Relaxed structures: Cu3AuSn6

A uniaxial stress strained Cu3AuSn6 along [0001]. Positive strain is tensile. Indices refer to the conventional cell of the ordered crystal (R-3m). The atoms and the rest of the lattice relaxed, so that the only stress is the imposed one.

Cu3AuSn6 (R-3m), relaxed in r2SCAN+SOC:
{"group": "R-3m", "cell": {"a": 4.394, "c": 38.474}, "sites": [["Au", "3b", 0, 0, 0.5], ["Cu", "3a", 0, 0, 0], ["Cu", "6c", 0, 0, 0.4314], ["Sn", "6c", 0, 0, 0.0742], ["Sn", "6c", 0, 0, 0.2018], ["Sn", "6c", 0, 0, 0.3602]]}

Cu3AuSn6 (R-3m), relaxed in HISS:
{"group": "R-3m", "cell": {"a": 4.39, "c": 38.639}, "sites": [["Au", "3b", 0, 0, 0.5], ["Cu", "3a", 0, 0, 0], ["Cu", "6c", 0, 0, 0.4315], ["Sn", "6c", 0, 0, 0.0734], ["Sn", "6c", 0, 0, 0.2013], ["Sn", "6c", 0, 0, 0.3608]]}

Cu3AuSn6 (R-3m), -1% uniaxial strain along [0001], relaxed in r2SCAN:
{"group": "R-3m", "cell": {"a": 4.416, "c": 38.066}, "sites": [["Au", "3b", 0, 0, 0.5], ["Cu", "3a", 0, 0, 0], ["Cu", "6c", 0, 0, 0.4309], ["Sn", "6c", 0, 0, 0.0743], ["Sn", "6c", 0, 0, 0.2024], ["Sn", "6c", 0, 0, 0.3597]]}

Cu3AuSn6 (R-3m), -1% uniaxial strain along [0001], relaxed in PBEsol:
{"group": "R-3m", "cell": {"a": 4.392, "c": 37.822}, "sites": [["Au", "3b", 0, 0, 0.5], ["Cu", "3a", 0, 0, 0], ["Cu", "6c", 0, 0, 0.431], ["Sn", "6c", 0, 0, 0.0745], ["Sn", "6c", 0, 0, 0.2019], ["Sn", "6c", 0, 0, 0.3596]]}

Cu3AuSn6 (R-3m), -1% uniaxial strain along [0001], relaxed in HSE06:
{"group": "R-3m", "cell": {"a": 4.427, "c": 38.308}, "sites": [["Au", "3b", 0, 0, 0.5], ["Cu", "3a", 0, 0, 0], ["Cu", "6c", 0, 0, 0.4312], ["Sn", "6c", 0, 0, 0.074], ["Sn", "6c", 0, 0, 0.2015], ["Sn", "6c", 0, 0, 0.3601]]}

Cu3AuSn6 (R-3m), -2% uniaxial strain along [0001], relaxed in r2SCAN:
{"group": "R-3m", "cell": {"a": 4.433, "c": 37.682}, "sites": [["Au", "3b", 0, 0, 0.5], ["Cu", "3a", 0, 0, 0], ["Cu", "6c", 0, 0, 0.4306], ["Sn", "6c", 0, 0, 0.0744], ["Sn", "6c", 0, 0, 0.2024], ["Sn", "6c", 0, 0, 0.3593]]}

Cu3AuSn6 (R-3m), -2% uniaxial strain along [0001], relaxed in PBEsol:
{"group": "R-3m", "cell": {"a": 4.409, "c": 37.44}, "sites": [["Au", "3b", 0, 0, 0.5], ["Cu", "3a", 0, 0, 0], ["Cu", "6c", 0, 0, 0.4307], ["Sn", "6c", 0, 0, 0.0747], ["Sn", "6c", 0, 0, 0.202], ["Sn", "6c", 0, 0, 0.3593]]}

Cu3AuSn6 (R-3m), -2% uniaxial strain along [0001], relaxed in HSE06:
{"group": "R-3m", "cell": {"a": 4.443, "c": 37.921}, "sites": [["Au", "3b", 0, 0, 0.5], ["Cu", "3a", 0, 0, 0], ["Cu", "6c", 0, 0, 0.4309], ["Sn", "6c", 0, 0, 0.0742], ["Sn", "6c", 0, 0, 0.2016], ["Sn", "6c", 0, 0, 0.3597]]}

Cu3AuSn6 (R-3m), -3% uniaxial strain along [0001], relaxed in r2SCAN:
{"group": "R-3m", "cell": {"a": 4.451, "c": 37.297}, "sites": [["Au", "3b", 0, 0, 0.5], ["Cu", "3a", 0, 0, 0], ["Cu", "6c", 0, 0, 0.4303], ["Sn", "6c", 0, 0, 0.0746], ["Sn", "6c", 0, 0, 0.2026], ["Sn", "6c", 0, 0, 0.359]]}

Cu3AuSn6 (R-3m), -3% uniaxial strain along [0001], relaxed in PBEsol:
{"group": "R-3m", "cell": {"a": 4.427, "c": 37.058}, "sites": [["Au", "3b", 0, 0, 0.5], ["Cu", "3a", 0, 0, 0], ["Cu", "6c", 0, 0, 0.4304], ["Sn", "6c", 0, 0, 0.0748], ["Sn", "6c", 0, 0, 0.2021], ["Sn", "6c", 0, 0, 0.3589]]}

Cu3AuSn6 (R-3m), -3% uniaxial strain along [0001], relaxed in r2SCAN+SOC:
{"group": "R-3m", "cell": {"a": 4.444, "c": 37.316}, "sites": [["Au", "3b", 0, 0, 0.5], ["Cu", "3a", 0, 0, 0], ["Cu", "6c", 0, 0, 0.4305], ["Sn", "6c", 0, 0, 0.0745], ["Sn", "6c", 0, 0, 0.2022], ["Sn", "6c", 0, 0, 0.3591]]}

Cu3AuSn6 (R-3m), -3% uniaxial strain along [0001], relaxed in HSE06:
{"group": "R-3m", "cell": {"a": 4.46, "c": 37.534}, "sites": [["Au", "3b", 0, 0, 0.5], ["Cu", "3a", 0, 0, 0], ["Cu", "6c", 0, 0, 0.4305], ["Sn", "6c", 0, 0, 0.0745], ["Sn", "6c", 0, 0, 0.2018], ["Sn", "6c", 0, 0, 0.3593]]}

Cu3AuSn6 (R-3m), -3% uniaxial strain along [0001], relaxed in HISS:
{"group": "R-3m", "cell": {"a": 4.437, "c": 37.46}, "sites": [["Au", "3b", 0, 0, 0.5], ["Cu", "3a", 0, 0, 0], ["Cu", "6c", 0, 0, 0.4305], ["Sn", "6c", 0, 0, 0.0741], ["Sn", "6c", 0, 0, 0.2019], ["Sn", "6c", 0, 0, 0.3594]]}

Cu3AuSn6 (R-3m), -3% uniaxial strain along [0001], other dimensions held, relaxed in r2SCAN:
{"group": "R-3m", "cell": {"a": 4.401, "c": 37.297}, "sites": [["Au", "3b", 0, 0, 0.5], ["Cu", "3a", 0, 0, 0], ["Cu", "6c", 0, 0, 0.4305], ["Sn", "6c", 0, 0, 0.0744], ["Sn", "6c", 0, 0, 0.2026], ["Sn", "6c", 0, 0, 0.3592]]}

Cu3AuSn6 (R-3m), -3% uniaxial strain along [0001], other dimensions held, relaxed in PBEsol:
{"group": "R-3m", "cell": {"a": 4.376, "c": 37.058}, "sites": [["Au", "3b", 0, 0, 0.5], ["Cu", "3a", 0, 0, 0], ["Cu", "6c", 0, 0, 0.4306], ["Sn", "6c", 0, 0, 0.0747], ["Sn", "6c", 0, 0, 0.2022], ["Sn", "6c", 0, 0, 0.3591]]}

Cu3AuSn6 (R-3m), -3% uniaxial strain along [0001], other dimensions held, relaxed in HSE06:
{"group": "R-3m", "cell": {"a": 4.413, "c": 37.534}, "sites": [["Au", "3b", 0, 0, 0.5], ["Cu", "3a", 0, 0, 0], ["Cu", "6c", 0, 0, 0.4307], ["Sn", "6c", 0, 0, 0.0743], ["Sn", "6c", 0, 0, 0.2019], ["Sn", "6c", 0, 0, 0.3595]]}
